Relaxed structures: I41/amd Sn(110) on Pnma Ir3Si4(100)

8 cells of Sn(110) on 5 of Ir3Si4(100), with [1-15] along [02-1]; the film is strained by +4.7% and −3.0% in the plane and −0.2% along its normal. The learned potential PET-MAD placed the film on the substrate, for up to three pairs of terminations. DFT then relaxed up to 6 Å on each side of the interface, with the rest of the substrate held and the rest of the film rigid, and the same atoms of each slab alone.

The interface (Ir60Si80Sn48), relaxed in r2SCAN+rVV10:
188
Lattice="-7.382 5.7901 0 -3.691 -11.5802 0 0 0 43.2" pbc="T T F"
Si -10.154 -5.339 6.623
Si -6.463 -5.339 6.623
Si -2.772 -5.339 6.623
Si -6.463 0.451 6.623
Si -2.772 0.451 6.623
Si -4.617 -8.124 7.532
Si -8.308 -2.334 7.532
Si -4.617 -2.334 7.532
Si -0.926 -2.334 7.532
Si -4.617 3.456 7.532
Ir -8.309 -5.838 8.106
Ir -4.618 -5.838 8.106
Ir -8.309 -0.048 8.106
Ir -4.618 -0.048 8.106
Ir -0.927 -0.048 8.106
Ir -6.464 -9.378 8.182
Ir -10.155 -3.587 8.182
Ir -6.464 -3.588 8.182
Ir -2.773 -3.587 8.182
Ir -6.464 2.203 8.182
Si -6.463 -7.09 9.117
Si -2.772 -7.089 9.117
Si -6.463 -1.299 9.117
Si -2.772 -1.299 9.117
Si -6.463 4.491 9.117
Si -4.617 -9.938 9.901
Si -8.308 -4.148 9.901
Si -4.617 -4.148 9.901
Si -8.308 1.642 9.901
Si -4.617 1.642 9.901
Ir -6.464 -8.667 10.963
Ir -2.773 -8.667 10.963
Ir -8.307 -6.411 10.956
Ir -4.616 -6.411 10.956
Ir -6.464 -2.877 10.963
Ir -2.773 -2.877 10.963
Ir -8.307 -0.621 10.956
Ir -4.616 -0.621 10.956
Ir -0.925 -0.621 10.956
Ir -6.464 2.914 10.963
Si -10.152 -5.146 11.525
Si -6.461 -5.146 11.525
Si -2.77 -5.146 11.525
Si -6.461 0.644 11.525
Si -2.77 0.644 11.525
Si -4.614 -8.238 12.533
Si -8.305 -2.448 12.533
Si -4.614 -2.448 12.533
Si -0.923 -2.448 12.533
Si -4.614 3.342 12.533
Si -8.305 -5.638 13.308
Si -4.614 -5.638 13.308
Si -8.305 0.152 13.308
Si -4.614 0.152 13.308
Si -0.923 0.152 13.308
Ir -10.15 -4.026 13.652
Ir -6.459 -4.026 13.652
Ir -2.768 -4.026 13.652
Ir -6.459 1.764 13.652
Ir -2.768 1.764 13.652
Ir -8.305 -7.555 14.837
Ir -4.614 -7.555 14.837
Ir -8.305 -1.765 14.837
Ir -4.614 -1.765 14.837
Ir -0.923 -1.765 14.837
Si -10.15 -5.942 15.182
Si -6.459 -5.942 15.182
Si -2.768 -5.942 15.182
Si -6.459 -0.152 15.182
Si -2.768 -0.152 15.182
Si -6.459 -9.132 15.956
Si -10.15 -3.342 15.956
Si -6.459 -3.342 15.956
Si -2.768 -3.342 15.956
Si -6.459 2.448 15.956
Si -8.305 -6.436 16.954
Si -4.614 -6.436 16.954
Si -8.305 -0.646 16.954
Si -4.614 -0.646 16.954
Si -0.923 -0.646 16.954
Ir -10.15 -5.17 17.526
Ir -6.459 -5.17 17.526
Ir -2.768 -5.17 17.526
Ir -6.459 0.62 17.526
Ir -2.768 0.62 17.526
Ir -4.614 -8.683 17.567
Ir -8.305 -2.893 17.567
Ir -4.614 -2.893 17.567
Ir -0.923 -2.893 17.567
Ir -4.614 2.897 17.567
Si -6.459 -7.431 18.583
Si -2.768 -7.431 18.583
Si -6.459 -1.641 18.583
Si -2.768 -1.641 18.583
Si -6.459 4.149 18.583
Si -4.615 -4.535 19.348
Si -8.305 1.255 19.346
Si -4.606 1.259 19.349
Si -4.605 -10.319 19.356
Si -8.303 -4.536 19.353
Ir -6.455 -0.005 20.348
Ir -4.603 -8.059 20.405
Ir -10.142 -5.799 20.37
Ir -6.452 -5.796 20.36
Ir -2.769 -5.794 20.351
Ir -8.31 -2.273 20.388
Ir -4.612 -2.273 20.382
Ir -0.919 -2.272 20.385
Ir -2.761 -0.005 20.352
Ir -4.603 3.519 20.397
Si -6.447 -9.336 20.976
Si -10.146 -3.554 20.988
Si -6.462 -3.542 20.964
Si -2.766 -3.545 20.961
Si -6.454 2.246 20.961
Si -8.295 -6.234 22.01
Si -4.613 -6.217 22.015
Si -8.302 -0.422 21.971
Si -4.605 -0.429 21.971
Si -0.916 -0.435 21.987
Si -4.6 -8.818 22.744
Si -8.316 -3.01 22.732
Si -4.609 -3.031 22.715
Si -4.613 2.734 22.727
Si -8.298 2.755 22.718
Ir -10.146 -4.565 23.124
Ir -6.463 -4.571 23.076
Ir -2.773 -4.588 23.07
Ir -6.458 1.198 23.063
Ir -2.746 1.201 23.083
Ir -8.31 -1.096 24.224
Ir -4.588 -1.125 24.217
Ir -0.913 -1.141 24.238
Ir -8.32 -6.972 24.278
Ir -4.619 -6.948 24.283
Si -6.451 -8.424 24.496
Si -6.452 -2.567 24.483
Si -2.759 -2.61 24.501
Si -6.467 3.14 24.541
Si -2.763 -8.388 24.568
Sn -2.737 -5.313 25.712
Sn -6.713 -5.201 25.724
Sn -6.398 0.509 25.726
Sn -10.18 -5.464 25.771
Sn -2.799 0.424 25.762
Sn -0.956 -2.689 26.721
Sn -4.631 -2.621 26.714
Sn -8.149 -2.501 26.711
Sn -4.41 3.002 26.833
Sn -5.106 -7.82 26.979
Sn -3.098 -9.588 28.212
Sn -2.893 -0.934 28.508
Sn -6.497 -0.642 28.499
Sn -5.872 -5.163 28.572
Sn -2.768 -5.724 28.655
Sn -6.425 4.222 28.813
Sn -7.116 1.721 30.306
Sn -7.793 -6.554 30.448
Sn -2.804 -3.326 30.375
Sn -8.976 -2.151 30.433
Sn -0.766 0.357 30.37
Sn -4.044 1.085 30.409
Sn -4.772 -7.332 30.548
Sn -5.868 -2.79 30.456
Sn -6.269 -8.854 32.523
Sn -3.962 -5.235 32.523
Sn -7.192 -4.511 32.523
Sn -10.421 -3.788 32.523
Sn -1.655 -1.616 32.523
Sn -4.885 -0.893 32.523
Sn -8.114 -0.169 32.523
Sn -5.807 3.45 32.523
Sn -3.497 -7.408 34.588
Sn -6.726 -6.685 34.588
Sn -9.956 -5.961 34.588
Sn -4.42 -3.066 34.588
Sn -7.649 -2.342 34.588
Sn -2.113 0.553 34.588
Sn -5.342 1.277 34.588
Sn -8.572 2.001 34.588
Sn -4.648 -9.223 36.622
Sn -2.341 -5.604 36.622
Sn -5.571 -4.88 36.622
Sn -8.8 -4.157 36.622
Sn -3.264 -1.261 36.622
Sn -6.493 -0.538 36.622
Sn -4.186 3.081 36.622
Sn -7.416 3.805 36.622

The strained slab of I41/amd Sn(110) alone (Sn48), relaxed in r2SCAN+rVV10:
48
Lattice="-7.382 5.7901 0 -3.691 -11.5802 0 0 0 24" pbc="T T F"
Sn -2.896 -8.109 6.916
Sn -6.132 -7.382 6.914
Sn -9.356 -6.659 6.918
Sn -3.825 -3.765 6.914
Sn -7.05 -3.041 6.918
Sn -1.514 -0.148 6.915
Sn -4.747 0.58 6.916
Sn -7.97 1.301 6.917
Sn -4.885 -9.482 8.832
Sn -2.577 -5.863 8.833
Sn -5.808 -5.141 8.836
Sn -9.036 -4.416 8.837
Sn -3.502 -1.522 8.833
Sn -6.729 -0.798 8.838
Sn -4.422 2.821 8.837
Sn -7.652 3.545 8.836
Sn -4.665 -7.235 10.916
Sn -7.896 -6.511 10.917
Sn -2.36 -3.615 10.915
Sn -5.587 -2.893 10.917
Sn -8.821 -2.166 10.916
Sn -0.054 0.005 10.915
Sn -3.28 0.727 10.916
Sn -6.513 1.451 10.917
Sn -6.23 -8.796 13.006
Sn -3.923 -5.177 13.006
Sn -7.152 -4.454 13.006
Sn -10.382 -3.73 13.006
Sn -1.616 -1.558 13.006
Sn -4.846 -0.835 13.006
Sn -8.075 -0.111 13.006
Sn -5.768 3.508 13.006
Sn -3.458 -7.35 15.071
Sn -6.687 -6.627 15.071
Sn -9.917 -5.903 15.071
Sn -4.38 -3.008 15.071
Sn -7.61 -2.284 15.071
Sn -2.073 0.611 15.071
Sn -5.303 1.335 15.071
Sn -8.533 2.058 15.071
Sn -4.609 -9.165 17.105
Sn -2.302 -5.546 17.105
Sn -5.531 -4.822 17.105
Sn -8.761 -4.099 17.105
Sn -3.224 -1.204 17.105
Sn -6.454 -0.48 17.105
Sn -4.147 3.139 17.105
Sn -7.377 3.863 17.105

The interface (Ir60Si80Sn48), relaxed in r2SCAN+rVV10:
188
Lattice="-7.382 5.7901 0 -3.691 -11.5802 0 0 0 43.2" pbc="T T F"
Si -4.619 -9.828 6.704
Si -8.31 -4.038 6.704
Si -4.619 -4.038 6.704
Si -8.31 1.752 6.704
Si -4.619 1.752 6.704
Ir -6.465 -8.637 7.636
Ir -2.774 -8.637 7.636
Ir -8.313 -6.416 7.588
Ir -4.622 -6.416 7.588
Ir -6.465 -2.847 7.636
Ir -2.774 -2.847 7.636
Ir -8.313 -0.626 7.588
Ir -4.622 -0.626 7.588
Ir -0.931 -0.626 7.588
Ir -6.465 2.943 7.636
Si -10.158 -5.165 8.03
Si -6.467 -5.165 8.03
Si -2.776 -5.165 8.03
Si -6.467 0.625 8.03
Si -2.776 0.625 8.03
Si -4.617 -8.261 9.161
Si -8.308 -2.47 9.161
Si -4.617 -2.47 9.161
Si -0.926 -2.47 9.161
Si -4.617 3.32 9.161
Si -8.307 -5.638 9.874
Si -4.616 -5.638 9.874
Si -8.307 0.152 9.874
Si -4.616 0.152 9.874
Si -0.925 0.152 9.874
Ir -10.152 -4.071 10.264
Ir -6.461 -4.071 10.264
Ir -2.77 -4.071 10.264
Ir -6.461 1.72 10.264
Ir -2.77 1.719 10.264
Ir -8.306 -7.554 11.44
Ir -4.615 -7.554 11.44
Ir -8.306 -1.763 11.44
Ir -4.615 -1.763 11.44
Ir -0.924 -1.764 11.44
Si -10.15 -5.942 11.785
Si -6.459 -5.942 11.785
Si -2.768 -5.942 11.785
Si -6.459 -0.152 11.785
Si -2.768 -0.152 11.785
Si -6.459 -9.132 12.559
Si -10.15 -3.342 12.559
Si -6.459 -3.342 12.559
Si -2.768 -3.342 12.559
Si -6.459 2.448 12.559
Si -8.305 -6.436 13.557
Si -4.614 -6.436 13.557
Si -8.305 -0.646 13.557
Si -4.614 -0.646 13.557
Si -0.923 -0.646 13.557
Ir -10.15 -5.17 14.129
Ir -6.459 -5.17 14.129
Ir -2.768 -5.17 14.129
Ir -6.459 0.62 14.129
Ir -2.768 0.62 14.129
Ir -4.614 -8.683 14.17
Ir -8.305 -2.893 14.17
Ir -4.614 -2.893 14.17
Ir -0.923 -2.893 14.17
Ir -4.614 2.897 14.17
Si -6.459 -7.431 15.186
Si -2.768 -7.431 15.186
Si -6.459 -1.641 15.186
Si -2.768 -1.641 15.186
Si -6.459 4.149 15.186
Si -4.614 -10.326 15.939
Si -8.305 -4.536 15.939
Si -4.614 -4.536 15.939
Si -8.305 1.254 15.939
Si -4.614 1.254 15.939
Ir -4.614 -8.065 16.995
Ir -10.15 -5.788 16.955
Ir -6.459 -5.788 16.955
Ir -2.768 -5.788 16.955
Ir -8.305 -2.275 16.995
Ir -4.614 -2.275 16.995
Ir -0.923 -2.275 16.995
Ir -6.459 0.002 16.955
Ir -2.768 0.002 16.955
Ir -4.614 3.515 16.995
Si -6.459 -9.331 17.568
Si -10.15 -3.541 17.568
Si -6.459 -3.541 17.568
Si -2.768 -3.541 17.568
Si -6.459 2.249 17.568
Si -8.305 -6.237 18.566
Si -4.614 -6.237 18.566
Si -8.305 -0.447 18.566
Si -4.614 -0.447 18.566
Si -0.923 -0.447 18.566
Si -4.611 -8.841 19.348
Si -8.303 -3.044 19.345
Si -4.614 -3.046 19.348
Si -8.299 2.736 19.344
Si -4.607 2.748 19.347
Ir -2.773 -4.651 19.682
Ir -10.139 -4.649 19.689
Ir -6.458 -4.64 19.695
Ir -6.448 1.141 19.69
Ir -2.768 1.138 19.686
Ir -0.909 -1.163 20.845
Ir -8.292 -6.93 20.863
Ir -4.61 -6.942 20.857
Ir -8.308 -1.159 20.853
Ir -4.608 -1.153 20.867
Si -6.455 -8.518 21.243
Si -2.771 -8.518 21.236
Si -6.464 -2.72 21.243
Si -2.756 -2.729 21.232
Si -6.444 3.064 21.241
Si -10.14 -5.33 21.992
Si -6.468 -5.324 21.995
Si -2.784 -5.331 21.978
Si -6.426 0.479 21.997
Si -2.754 0.469 21.979
Si -4.625 -7.992 23.076
Si -8.326 -2.226 23.072
Si -4.588 -2.231 23.065
Si -0.911 -2.244 23.055
Si -4.601 3.577 23.074
Ir -0.924 0.016 23.515
Ir -8.302 0.056 23.515
Ir -6.458 -9.264 23.625
Ir -8.301 -5.756 23.575
Ir -4.627 -5.735 23.558
Ir -10.178 -3.485 23.597
Ir -6.459 -3.474 23.577
Ir -2.754 -3.505 23.595
Ir -4.557 0.02 23.581
Ir -6.43 2.305 23.626
Si -6.458 -1.127 24.448
Si -2.768 -6.942 24.544
Si -6.462 -6.964 24.607
Si -2.73 -1.227 24.624
Si -6.467 4.587 24.578
Sn -4.688 -10.023 25.623
Sn -4.505 -4.134 25.66
Sn -8.174 1.585 25.685
Sn -4.585 1.563 25.705
Sn -8.672 -4.447 25.823
Sn -6.588 -2.194 26.756
Sn -9.753 -1.763 27.041
Sn -6.026 -6.97 27.233
Sn -2.203 -1.873 27.169
Sn -6.814 4.877 27.234
Sn -4.714 3.168 28.254
Sn -3.867 -5.053 28.43
Sn -4.317 -9.349 28.461
Sn -4.569 -0.61 28.473
Sn -8.036 0.329 28.478
Sn -7.332 -4.394 28.63
Sn -10.32 -5.776 30.227
Sn -5.017 -2.915 30.322
Sn -1.895 -3.438 30.374
Sn -8.342 -2.074 30.379
Sn -2.508 0.646 30.388
Sn -5.774 1.434 30.374
Sn -4.035 -7.192 30.519
Sn -7.104 -6.638 30.538
Sn -5.076 -9.083 32.508
Sn -2.769 -5.464 32.508
Sn -5.999 -4.741 32.508
Sn -9.228 -4.017 32.508
Sn -3.692 -1.122 32.508
Sn -6.921 -0.398 32.508
Sn -4.614 3.221 32.508
Sn -7.844 3.945 32.508
Sn -5.533 -6.914 34.573
Sn -8.763 -6.19 34.573
Sn -3.227 -3.295 34.573
Sn -6.456 -2.571 34.573
Sn -9.686 -1.847 34.573
Sn -0.92 0.324 34.573
Sn -4.149 1.048 34.573
Sn -7.379 1.771 34.573
Sn -3.455 -9.452 36.607
Sn -6.684 -8.728 36.607
Sn -4.378 -5.109 36.607
Sn -7.607 -4.386 36.607
Sn -2.071 -1.491 36.607
Sn -5.3 -0.767 36.607
Sn -8.53 -0.043 36.607
Sn -6.223 3.576 36.607

The interface (Ir60Si80Sn48), relaxed in r2SCAN+rVV10:
188
Lattice="-7.382 5.7901 0 -3.691 -11.5802 0 0 0 43.2" pbc="T T F"
Si -4.613 -9.004 6.684
Si -8.304 -3.214 6.684
Si -4.613 -3.214 6.684
Si -8.304 2.576 6.684
Si -4.613 2.576 6.684
Ir -10.151 -4.603 7.023
Ir -6.46 -4.603 7.023
Ir -2.769 -4.603 7.023
Ir -6.46 1.188 7.023
Ir -2.769 1.188 7.023
Ir -8.306 -7.034 8.079
Ir -4.615 -7.034 8.079
Ir -8.306 -1.244 8.079
Ir -4.615 -1.244 8.079
Ir -0.924 -1.244 8.079
Si -6.46 -8.523 8.418
Si -2.769 -8.523 8.418
Si -6.46 -2.733 8.418
Si -2.769 -2.733 8.418
Si -6.46 3.057 8.418
Si -10.149 -5.402 9.187
Si -6.458 -5.402 9.187
Si -2.767 -5.402 9.187
Si -6.458 0.388 9.187
Si -2.767 0.388 9.187
Si -4.612 -8.045 10.186
Si -8.303 -2.255 10.186
Si -4.612 -2.255 10.186
Si -0.921 -2.255 10.186
Si -4.612 3.535 10.186
Ir -6.46 -9.324 10.77
Ir -8.307 -5.781 10.809
Ir -4.616 -5.781 10.809
Ir -10.151 -3.534 10.77
Ir -6.46 -3.534 10.77
Ir -2.769 -3.534 10.77
Ir -8.307 0.01 10.809
Ir -4.616 0.01 10.809
Ir -0.925 0.01 10.809
Ir -6.46 2.257 10.77
Si -6.459 -7.044 11.815
Si -2.768 -7.044 11.815
Si -6.459 -1.254 11.815
Si -2.768 -1.254 11.815
Si -6.459 4.536 11.815
Si -4.614 -9.939 12.568
Si -8.305 -4.149 12.568
Si -4.614 -4.149 12.568
Si -8.305 1.641 12.568
Si -4.614 1.641 12.568
Ir -6.459 -8.687 13.584
Ir -2.768 -8.687 13.584
Ir -8.305 -6.41 13.624
Ir -4.614 -6.41 13.624
Ir -6.459 -2.897 13.584
Ir -2.768 -2.897 13.584
Ir -8.305 -0.62 13.624
Ir -4.614 -0.62 13.624
Ir -0.923 -0.62 13.624
Ir -6.459 2.893 13.584
Si -10.15 -5.144 14.197
Si -6.459 -5.144 14.197
Si -2.768 -5.144 14.197
Si -6.459 0.646 14.197
Si -2.768 0.646 14.197
Si -4.614 -8.238 15.194
Si -8.305 -2.448 15.194
Si -4.614 -2.448 15.194
Si -0.923 -2.448 15.194
Si -4.614 3.342 15.194
Si -8.305 -5.638 15.969
Si -4.614 -5.638 15.969
Si -8.305 0.152 15.969
Si -4.614 0.152 15.969
Si -0.923 0.152 15.969
Ir -10.15 -4.026 16.314
Ir -6.459 -4.026 16.314
Ir -2.768 -4.026 16.314
Ir -6.459 1.764 16.314
Ir -2.768 1.764 16.314
Ir -8.305 -7.555 17.498
Ir -4.614 -7.555 17.498
Ir -8.305 -1.765 17.498
Ir -4.614 -1.765 17.498
Ir -0.923 -1.765 17.498
Si -10.15 -5.942 17.843
Si -6.459 -5.942 17.843
Si -2.768 -5.942 17.843
Si -6.459 -0.152 17.843
Si -2.768 -0.152 17.843
Si -6.459 -9.132 18.617
Si -10.15 -3.342 18.617
Si -6.459 -3.342 18.617
Si -2.768 -3.342 18.617
Si -6.459 2.448 18.617
Si -8.303 -6.443 19.627
Si -4.62 -6.445 19.628
Si -8.304 -0.637 19.624
Si -4.603 -0.645 19.636
Si -0.926 -0.645 19.636
Ir -4.622 -8.697 20.235
Ir -10.146 -5.17 20.177
Ir -6.459 -5.168 20.179
Ir -2.777 -5.172 20.165
Ir -8.304 -2.893 20.201
Ir -4.61 -2.891 20.244
Ir -0.93 -2.902 20.192
Ir -6.453 0.614 20.174
Ir -2.762 0.615 20.216
Ir -4.603 2.874 20.182
Si -2.778 -7.438 21.248
Si -6.464 4.148 21.235
Si -6.46 -7.438 21.266
Si -6.454 -1.641 21.256
Si -2.771 -1.621 21.313
Si -8.322 -4.457 22.019
Si -4.63 -4.496 22.044
Si -8.299 1.332 22.036
Si -4.646 -10.242 22.112
Si -4.622 1.309 22.076
Ir -4.642 3.561 22.918
Ir -4.634 -7.979 23.036
Ir -10.142 -5.706 22.994
Ir -6.518 -5.735 23.003
Ir -2.771 -5.742 22.965
Ir -8.339 -2.212 22.98
Ir -0.888 -2.219 22.961
Ir -6.49 0.026 22.994
Ir -4.603 -2.261 23.075
Ir -2.778 0.056 23.105
Si -10.167 -3.494 23.742
Si -6.526 -3.51 23.728
Si -6.506 -9.191 23.81
Si -2.692 -3.484 23.783
Si -6.441 2.323 23.813
Si -8.335 -6.348 24.541
Si -4.63 -5.957 24.476
Si -4.73 -0.405 24.539
Si -8.333 -0.309 24.496
Si -0.782 -0.558 24.574
Sn -4.784 -3.324 25.85
Sn -8.059 -2.627 25.924
Sn -3.864 -8.055 25.988
Sn -2.701 0.773 26.058
Sn -1.696 -4.13 26.248
Sn -5.972 1.461 26.308
Sn -6.798 -7.204 26.55
Sn -6.529 5.036 26.651
Sn -3.787 -1.436 28.022
Sn -9.015 -4.436 28.24
Sn -6.913 -0.76 28.17
Sn -2.833 -5.881 28.271
Sn -5.837 -5.107 28.383
Sn -4.835 -9.432 28.502
Sn -0.814 -2.364 28.464
Sn -4.626 2.83 28.534
Sn -3.33 -3.673 30.28
Sn -6.539 -2.967 30.319
Sn -9.784 -2.281 30.27
Sn -4.095 0.549 30.335
Sn -7.353 1.299 30.328
Sn -5.719 -7.266 30.383
Sn -8.94 -6.549 30.385
Sn -0.976 -0.117 30.406
Sn -3.52 -9.871 32.452
Sn -6.75 -9.147 32.452
Sn -4.443 -5.529 32.452
Sn -7.672 -4.805 32.452
Sn -2.136 -1.91 32.452
Sn -5.366 -1.186 32.452
Sn -8.595 -0.462 32.452
Sn -6.288 3.157 32.452
Sn -3.978 -7.702 34.518
Sn -7.207 -6.978 34.518
Sn -10.437 -6.254 34.518
Sn -1.671 -4.083 34.518
Sn -4.9 -3.359 34.518
Sn -8.13 -2.635 34.518
Sn -2.593 0.26 34.518
Sn -5.823 0.983 34.518
Sn -5.129 -9.516 36.551
Sn -2.822 -5.897 36.551
Sn -6.051 -5.174 36.551
Sn -9.281 -4.45 36.551
Sn -3.745 -1.555 36.551
Sn -6.974 -0.831 36.551
Sn -4.667 2.788 36.551
Sn -7.897 3.511 36.551
